Relaxed surfaces of CuLi7Ga8Te16 (P-4)

Miller indices refer to the conventional cell with roughly a = 9.0 Å, c = 11.8 Å. A slab's termination, or an adsorbate's site, needn't be the most stable one. Unless it was free, the lattice is the bulk crystal's, which may come from another functional.

A (100) slab (2 Cu, 16 Ga, 14 Li and 32 Te atoms), relaxed in r2SCAN with the first 32 atoms held:
64
Lattice="8.906 0 0 0 11.9306 0 0 0 29.9875" pbc="T T F"
Te 2.159 4.473 11.616
Te 6.696 10.505 11.611
Cu 0 0 11.667
Ga 4.453 0.009 11.667
Te 6.747 4.473 11.717
Ga 0 5.965 11.667
Li 4.453 5.964 11.667
Te 2.21 10.505 11.723
Te 4.527 1.493 13.828
Te 0.051 7.457 13.826
Te 8.85 1.426 13.876
Li 2.22 2.968 13.897
Ga 6.702 2.965 13.865
Ga 2.198 8.966 13.871
Li 6.675 8.963 13.887
Te 4.369 7.47 13.951
Te 6.621 4.46 16.036
Te 2.161 10.437 16.045
Li 4.453 0 16.12
Li 0 5.966 16.12
Ga 4.453 5.965 16.12
Ga 0 11.922 16.12
Te 2.285 4.46 16.203
Te 6.745 10.437 16.194
Li 6.686 2.968 18.342
Te 4.537 7.47 18.288
Te 0.056 1.426 18.363
Te 4.379 1.493 18.411
Ga 2.204 2.965 18.374
Te 8.855 7.457 18.413
Li 2.231 8.963 18.352
Ga 6.708 8.966 18.368
Te 6.594 4.376 6.782
Te 2.148 10.398 6.773
Te 2.336 4.327 7.238
Te 6.819 10.324 7.224
Li 8.82 5.747 7.466
Li 4.391 11.728 7.462
Ga 4.611 5.487 7.754
Ga 0.17 11.474 7.784
Li 2.205 9.123 9.238
Li 6.679 3.113 9.25
Te 4.466 7.509 9.372
Te 0.006 1.468 9.528
Te 4.403 1.534 9.536
Ga 2.197 2.956 9.47
Te 8.866 7.496 9.532
Ga 6.686 8.96 9.456
Te 2.188 4.522 20.493
Te 6.689 10.518 20.481
Cu 8.828 0.138 20.642
Ga 8.897 5.96 20.583
Te 2.14 10.534 20.62
Ga 4.427 11.909 20.567
Te 6.698 4.495 20.655
Li 4.443 6.136 20.79
Ga 6.912 2.421 22.179
Ga 2.354 8.537 22.264
Li 2.223 2.68 22.461
Li 6.628 8.788 22.569
Te 4.648 1.316 22.807
Te 0.115 7.335 22.809
Te 0.015 1.211 22.99
Te 4.365 7.467 23.22

A (100) slab (2 Cu, 16 Ga, 14 Li and 32 Te atoms), relaxed in r2SCAN with the first 32 atoms held:
64
Lattice="8.906 0 0 0 11.9306 0 0 0 29.9686" pbc="T T F"
Li 4.453 0 11.639
Te 6.621 4.46 11.555
Li 0 5.966 11.639
Ga 4.453 5.965 11.639
Te 2.161 10.437 11.565
Ga 0 11.922 11.639
Te 2.285 4.46 11.723
Te 6.745 10.437 11.713
Te 4.537 7.47 13.807
Te 0.056 1.426 13.882
Te 4.379 1.493 13.931
Ga 2.204 2.965 13.894
Li 6.686 2.968 13.861
Te 8.855 7.457 13.933
Li 2.231 8.963 13.872
Ga 6.708 8.966 13.888
Te 2.159 4.473 16.041
Te 6.696 10.505 16.036
Cu 0 0 16.092
Ga 4.453 0.009 16.092
Te 6.747 4.473 16.143
Ga 0 5.965 16.092
Li 4.453 5.964 16.092
Te 2.21 10.505 16.148
Te 8.85 1.426 18.302
Te 4.527 1.493 18.254
Li 2.22 2.968 18.323
Ga 6.702 2.965 18.29
Te 0.051 7.457 18.252
Ga 2.198 8.966 18.296
Li 6.675 8.963 18.313
Te 4.369 7.47 18.377
Te 2.154 4.396 6.704
Te 6.659 10.468 6.805
Te 6.807 4.319 7.15
Te 2.177 10.405 7.219
Li 4.386 5.718 7.444
Ga 0.163 5.487 7.662
Ga 4.549 11.497 7.721
Cu 8.742 11.492 7.82
Li 2.195 3.159 9.184
Li 6.662 9.106 9.23
Te 8.891 7.465 9.319
Te 4.438 1.555 9.363
Ga 6.671 2.956 9.381
Ga 2.176 8.934 9.4
Te 8.866 1.482 9.469
Te 4.384 7.5 9.49
Te 6.636 4.501 20.429
Te 2.167 10.466 20.448
Ga 4.438 5.947 20.532
Ga 8.876 11.895 20.514
Te 2.226 4.502 20.624
Te 6.668 10.452 20.642
Li 4.424 0.157 20.756
Li 8.884 6.125 20.755
Ga 2.384 2.509 22.263
Ga 6.85 8.46 22.281
Li 6.579 2.778 22.519
Li 2.159 8.714 22.522
Te 0.101 1.363 22.727
Te 4.583 7.292 22.777
Te 4.363 1.406 23.237
Te 8.838 7.362 23.242

A (111) slab (2 Cu, 16 Ga, 14 Li and 32 Te atoms), relaxed in r2SCAN with the first 24 atoms held:
64
Lattice="12.595 0 0 6.2975 13.4907 0 0 0 24.6478" pbc="T T F"
Li 6.305 11.705 10.55
Li 12.588 11.706 10.548
Li 3.15 4.99 10.556
Li 9.445 4.983 10.569
Te 4.806 2.926 11.242
Te 11.121 2.924 11.274
Te 7.9 9.583 11.267
Te 14.268 9.664 11.259
Li 3.149 0.867 11.949
Li 9.446 0.865 11.948
Cu 6.298 7.611 11.948
Li 12.595 7.611 11.948
Te 14.163 5.51 12.73
Te 7.82 5.602 12.699
Te 11.003 12.244 12.727
Te 17.33 12.263 12.718
Ga 6.293 3.536 13.317
Ga 9.41 10.231 13.336
Ga 15.78 10.235 13.328
Ga 12.599 3.503 13.38
Te 1.491 1.445 14.047
Te 7.772 1.47 14.027
Te 4.695 8.162 13.961
Te 10.922 8.2 14.032
Te 4.734 1.824 7.134
Te 11.016 1.847 7.161
Te 14.275 8.541 7.159
Te 7.828 8.556 7.163
Te 7.878 4.406 8.266
Te 14.182 4.41 8.257
Te 10.986 11.145 8.275
Te 17.336 11.169 8.258
Ga 6.707 6.667 8.431
Ga 13.038 6.69 8.372
Ga 9.856 13.435 8.363
Ga 16.161 13.434 8.381
Ga 6.298 2.49 9.107
Ga 12.597 2.502 9.12
Ga 9.409 9.215 9.114
Ga 15.795 9.236 9.153
Te 1.501 0.379 9.813
Te 7.791 0.371 9.814
Te 10.958 7.123 9.794
Te 4.709 7.142 9.963
Ga 3.104 6.174 14.759
Ga 9.315 6.244 14.809
Ga 6.2 12.945 14.816
Ga 12.505 12.933 14.8
Te 4.677 4.101 15.313
Te 14.132 10.848 15.304
Te 7.81 10.871 15.328
Te 10.957 4.17 15.355
Li 6.642 8.476 15.849
Li 9.767 1.737 15.93
Li 12.902 8.466 15.894
Li 3.43 1.741 15.973
Cu 12.762 5.416 16.402
Li 6.486 5.001 17.016
Li 9.651 11.729 17.02
Li 15.852 11.829 17.046
Te 5.23 0.033 17.1
Te 11.504 0.045 17.106
Te 14.66 6.745 17.069
Te 8.338 6.813 17.111

A (112) slab (3 Cu, 24 Ga, 21 Li and 48 Te atoms), relaxed in r2SCAN with the first 32 atoms held:
96
Lattice="12.595 0 0 0 17.3486 0 0 0 25.225" pbc="T T F"
Li 0 3.633 11.54
Cu 6.298 3.633 11.54
Te 7.9 5.719 11.528
Te 1.673 5.798 11.546
Li 6.305 7.959 11.53
Li 12.588 7.96 11.528
Te 1.563 10.198 11.482
Te 7.89 10.202 11.461
Ga 0 12.307 11.54
Ga 6.298 12.307 11.54
Te 1.491 14.468 11.548
Te 7.772 14.498 11.538
Ga 6.293 16.682 11.528
Te 1.568 1.391 11.606
Te 7.82 1.489 11.606
Ga 0.004 16.63 11.577
Te 4.695 3.508 13.622
Te 4.73 16.597 13.636
Ga 3.149 1.341 13.699
Ga 9.446 1.353 13.712
Te 10.922 3.521 13.702
Ga 3.185 5.675 13.69
Ga 9.41 5.669 13.695
Li 3.149 10.02 13.705
Li 9.446 10.022 13.706
Te 4.823 12.186 13.728
Te 11.104 12.199 13.698
Li 3.147 14.363 13.721
Li 9.448 14.374 13.711
Te 11.072 16.592 13.734
Te 4.735 7.792 13.762
Te 11.003 7.77 13.764
Te 1.63 14.859 6.802
Te 7.956 14.879 6.781
Te 1.445 1.688 6.946
Te 7.722 1.702 6.939
Te 8.256 10.4 6.937
Te 1.733 10.137 7.073
Te 7.97 5.871 7.195
Te 1.658 5.971 7.255
Li 6.625 8.336 7.451
Li 0.346 12.455 7.469
Li 6.697 12.519 7.5
Ga 6.717 16.784 7.718
Ga 0.412 16.778 7.752
Ga 0.377 3.832 7.88
Ga 6.645 3.813 7.908
Cu 0.427 8.124 7.873
Li 9.354 1.561 9.247
Ga 9.346 10.301 9.218
Li 3.015 14.512 9.19
Li 9.313 14.522 9.183
Li 3.078 1.559 9.254
Te 10.962 8.129 9.343
Ga 3.019 10.252 9.272
Te 10.926 3.788 9.381
Ga 3.192 6.037 9.428
Ga 9.445 6.018 9.387
Te 4.67 8.146 9.376
Te 4.69 12.336 9.427
Te 11.01 12.368 9.444
Te 4.76 16.76 9.393
Te 11.059 16.765 9.444
Te 4.672 3.781 9.513
Te 1.549 1.171 15.816
Te 1.59 5.629 15.785
Te 7.856 5.637 15.814
Ga 0.009 11.967 15.838
Te 1.413 14.268 15.81
Te 7.953 1.225 15.873
Te 7.798 9.846 15.889
Te 1.49 9.853 15.855
Ga 6.317 11.954 15.878
Te 7.79 14.206 15.905
Cu 12.566 16.448 15.87
Li 6.18 3.464 16.026
Ga 6.173 7.699 16.002
Ga 12.482 7.686 15.981
Li 6.216 16.451 16.027
Li 12.472 3.486 16.056
Ga 9.893 14.192 17.332
Ga 3.432 14.182 17.365
Ga 3.509 1.176 17.503
Ga 9.973 1.228 17.474
Li 3.521 5.49 17.765
Li 9.842 5.482 17.757
Li 3.432 9.639 17.785
Li 9.778 9.656 17.787
Te 4.776 12.109 18.028
Te 11.17 12.108 18.056
Te 11.143 16.324 18.065
Te 5.103 7.605 18.295
Te 11.429 7.596 18.282
Te 4.533 16.283 18.322
Te 4.763 3.095 18.393
Te 11.145 3.143 18.472

A (211) slab (3 Cu, 24 Ga, 21 Li and 48 Te atoms), relaxed in r2SCAN with the first 40 atoms held:
96
Lattice="14.8882 0 0 -4.233 16.8243 0 0 0 25.5683" pbc="T T F"
Te 10.268 12.372 10.747
Te 3.816 8.078 10.824
Te 11.273 8.093 10.812
Te 2.838 12.376 10.756
Te 4.876 3.939 10.918
Te 12.424 3.966 10.908
Te 1.773 16.645 10.882
Te 9.232 16.66 10.871
Ga 3.695 5.872 12.243
Ga 11.197 5.892 12.238
Ga 4.78 1.687 12.264
Ga 12.232 1.682 12.266
Li 2.664 10.099 12.264
Li 10.109 10.099 12.264
Li 1.615 14.298 12.275
Li 9.034 14.307 12.258
Te 2.293 0.949 12.664
Te 9.74 0.856 12.716
Te 1.176 5.199 12.677
Te -0.96 13.454 12.726
Te 8.7 5.217 12.754
Te 0.096 9.338 12.826
Te 7.535 9.354 12.827
Te 6.437 13.552 12.753
Li 1.05 2.88 14.149
Ga -0.007 7.076 14.15
Li 8.517 2.858 14.15
Ga 7.444 7.072 14.153
Ga -1.061 11.261 14.189
Ga 6.385 11.317 14.162
Li -2.117 15.484 14.152
Cu 5.328 15.484 14.153
Te 4.941 6.317 14.525
Te 12.398 6.321 14.534
Te 5.946 2.039 14.59
Te 13.377 2.023 14.602
Te 3.905 10.605 14.649
Te 11.334 10.59 14.66
Te 2.863 14.735 14.686
Te 10.204 14.709 14.696
Te 2.651 9.854 7.144
Te 10.175 9.929 7.103
Te 7.885 6.422 8.478
Te 8.822 2.325 8.683
Te 0.16 6.544 8.685
Te -1.011 11.316 8.738
Te 0.851 2.629 8.802
Ga 9.704 8.044 8.772
Te 6.446 11.199 8.814
Ga 1.519 11.376 8.84
Ga 8.97 11.362 8.827
Ga 2.128 8.023 8.867
Te 5.271 15.268 8.937
Te -2.266 15.362 8.925
Li -0.007 16.802 8.875
Li 11.301 0.613 9.065
Li 10.212 4.532 9.195
Li 2.539 4.519 9.447
Li 6.547 8.589 10.162
Li -0.968 8.766 10.18
Ga 1.05 0.612 10.342
Li 7.555 4.32 10.296
Ga -2.051 13.16 10.335
Ga 8.55 0.432 10.377
Cu 0.049 4.546 10.39
Ga 5.417 13.105 10.355
Li 11.151 8.211 15.935
Ga 1.668 16.649 16.04
Ga 9.037 16.638 16.025
Li 3.988 8.328 16.134
Li 4.994 4.071 16.244
Li 12.434 4.061 16.243
Ga 2.888 12.527 16.237
Ga 10.12 12.5 16.155
Te 1.344 7.228 16.44
Te 0.207 11.828 16.426
Te 7.571 11.795 16.418
Te 8.552 7.462 16.549
Te 6.5 15.923 16.453
Te 9.752 3.412 16.635
Te 2.282 3.331 16.678
Te -0.862 15.903 16.676
Cu 0.515 9.465 16.871
Ga 9.148 0.99 17.232
Ga 1.68 0.906 17.303
Ga 7.935 5.096 17.507
Ga 0.451 4.967 17.566
Li 5.882 13.524 17.814
Li -1.684 13.348 17.879
Li 9.072 10.163 17.995
Te 14.374 0.259 18.346
Te 6.988 0.356 18.338
Te 10.869 12.193 18.568
Te 3.593 12.463 18.612
Te 5.868 4.797 18.72
Te 13.252 4.824 18.747

A (210) slab (6 Cu, 48 Ga, 42 Li and 96 Te atoms), relaxed in r2SCAN with the first 80 atoms held:
192
Lattice="19.9145 0 0 0 23.8612 0 0 0 26.2889" pbc="T T F"
Te 4.903 4.473 11.116
Te 5.021 10.505 11.113
Te 4.903 16.404 11.116
Te 5.021 22.435 11.113
Li 9.957 0 11.153
Te 15.011 4.473 11.19
Li 0 5.966 11.153
Ga 9.957 5.965 11.153
Te 14.893 10.505 11.193
Ga 0 11.922 11.153
Li 9.957 11.931 11.153
Te 15.011 16.404 11.19
Li 0 17.897 11.153
Ga 9.957 17.896 11.153
Te 14.893 22.435 11.193
Ga 0 23.852 11.153
Te 7.981 7.47 12.048
Te 7.981 19.401 12.048
Te 17.883 1.426 12.106
Ga 3.003 2.965 12.116
Li 2.995 8.963 12.15
Te 17.883 13.357 12.106
Ga 3.003 14.896 12.116
Li 2.995 20.894 12.15
Te 7.941 1.493 12.244
Li 12.943 2.968 12.156
Te 17.886 7.457 12.224
Ga 12.977 8.966 12.164
Te 7.941 13.424 12.244
Li 12.943 14.898 12.156
Te 17.886 19.388 12.224
Ga 12.977 20.896 12.164
Ga 5.974 0.009 13.144
Cu 15.932 0 13.144
Te 10.852 4.46 13.13
Li 5.974 5.964 13.144
Ga 15.932 5.965 13.144
Te 0.9 10.437 13.12
Ga 5.974 11.94 13.144
Cu 15.932 11.931 13.144
Te 10.852 16.391 13.13
Li 5.974 17.895 13.144
Ga 15.932 17.896 13.144
Te 0.9 22.368 13.12
Te 1.097 4.46 13.159
Te 11.048 10.437 13.169
Te 1.097 16.391 13.159
Te 11.048 22.368 13.169
Te 4.008 1.493 14.045
Te 4.008 13.424 14.045
Li 18.92 2.968 14.133
Te 13.977 7.457 14.065
Li 8.954 8.963 14.139
Ga 18.886 8.966 14.125
Li 18.92 14.898 14.133
Te 13.977 19.388 14.065
Li 8.954 20.894 14.139
Ga 18.886 20.896 14.125
Te 13.98 1.426 14.183
Ga 8.946 2.965 14.173
Te 3.968 7.47 14.241
Te 13.98 13.357 14.183
Ga 8.946 14.896 14.173
Te 3.968 19.401 14.241
Li 1.991 0 15.136
Te 16.852 4.473 15.099
Ga 1.991 5.965 15.136
Li 11.949 5.966 15.136
Te 16.97 10.505 15.096
Li 1.991 11.931 15.136
Ga 11.949 11.922 15.136
Te 16.852 16.404 15.099
Ga 1.991 17.896 15.136
Li 11.949 17.897 15.136
Te 16.97 22.435 15.096
Ga 11.949 23.852 15.136
Te 7.045 4.473 15.173
Te 6.927 10.505 15.176
Te 7.045 16.404 15.173
Te 6.927 22.435 15.176
Te 12.764 16.676 6.749
Te 3.073 22.58 7.017
Te 3.697 15.933 7.123
Te 13.574 22.321 7.092
Li 8 18.027 7.512
Ga 0.463 8.604 7.644
Li 16.348 22.812 7.564
Li 1.092 0.411 7.741
Te 5.376 13.764 7.793
Te 15.636 19.853 7.843
Te 5.714 1.566 8.038
Te 17.235 6.672 8.056
Li 1.351 14.943 8.117
Te 5.854 19.502 8.098
Te 15.826 1.611 8.231
Te 5.922 7.573 8.24
Te 15.85 13.549 8.169
Ga 8.011 0.701 8.348
Ga 11.437 15.545 8.415
Li 11.418 21.318 8.391
Ga 17.188 17.972 8.46
Ga 1.6 21.271 8.503
Ga 9.845 2.311 8.829
Li 10.352 8.852 8.816
Te 9.024 4.737 9.014
Te 19.114 10.749 9
Te 8.652 10.783 8.981
Ga 4.14 17.735 9.016
Li 13.886 17.873 8.961
Te 8.861 22.228 9.038
Te 19.17 22.433 9.02
Ga 13.954 0.014 9.127
Te 18.732 4.559 9.061
Te 18.89 16.197 9.145
Cu 3.962 23.831 9.14
Te 9.068 16.299 9.235
Li 14.778 6.322 9.258
Cu 4.343 12.461 9.627
Ga 4.126 6.521 9.688
Ga 14.173 12.47 9.691
Li 17.364 8.863 9.879
Te 2.072 19.206 9.935
Li 6.923 3.096 10.027
Te 1.882 7.587 10.03
Te 11.855 13.478 9.973
Li 6.757 14.656 10.02
Te 11.98 1.541 10.066
Ga 7.063 9.092 10.056
Ga 6.872 20.829 10.127
Te 1.995 1.461 10.191
Ga 16.944 2.985 10.166
Te 12.093 7.381 10.241
Te 2.002 13.391 10.245
Ga 16.868 14.772 10.211
Te 11.948 19.373 10.242
Li 16.907 20.901 10.162
Te 9.946 1.46 16.044
Te 0 7.442 16.047
Te 19.77 19.312 16.048
Ga 14.995 2.842 16.078
Li 14.957 8.971 16.127
Te 9.954 13.392 16.098
Ga 14.919 14.915 16.123
Ga 5.076 8.898 16.162
Te 19.884 13.472 16.223
Ga 4.886 21.023 16.233
Te 0.093 1.547 16.316
Li 5.192 2.725 16.269
Li 5.025 15.026 16.262
Te 10.067 19.518 16.259
Te 9.877 7.276 16.354
Li 14.5 20.793 16.409
Ga 17.69 0.539 16.598
Ga 7.823 18.451 16.601
Cu 7.606 0.53 16.662
Li 17.086 18.253 17.031
Te 12.973 4.267 17.144
Te 2.881 4.368 17.054
Cu 7.986 11.901 17.149
Ga 17.909 11.945 17.162
Te 13.132 16.49 17.228
Ga 7.809 5.804 17.273
Li 17.978 5.942 17.328
Te 3.088 10.297 17.251
Te 12.693 10.502 17.269
Te 2.925 16.667 17.275
Te 3.296 22.714 17.308
Te 12.749 22.679 17.289
Ga 2.104 14.242 17.46
Li 1.597 20.782 17.473
Ga 14.675 6.042 17.829
Ga 10.349 9.34 17.786
Ga 0.511 3.614 17.874
Li 0.531 9.388 17.898
Ga 3.937 12.632 17.941
Te 6.027 19.504 18.049
Te 16.013 1.619 18.12
Te 16.038 13.542 18.058
Li 10.598 3.013 18.172
Te 6.095 7.571 18.191
Te 14.628 18.602 18.233
Te 6.234 13.497 18.251
Te 16.227 7.922 18.446
Te 6.572 1.834 18.495
Li 10.857 12.341 18.548
Ga 11.486 20.535 18.645
Li 15.515 10.882 18.725
Li 3.949 6.096 18.777
Te 8.251 4.002 19.166
Te 18.289 10.391 19.197
Te 8.876 10.649 19.272
Te 19.099 4.746 19.54
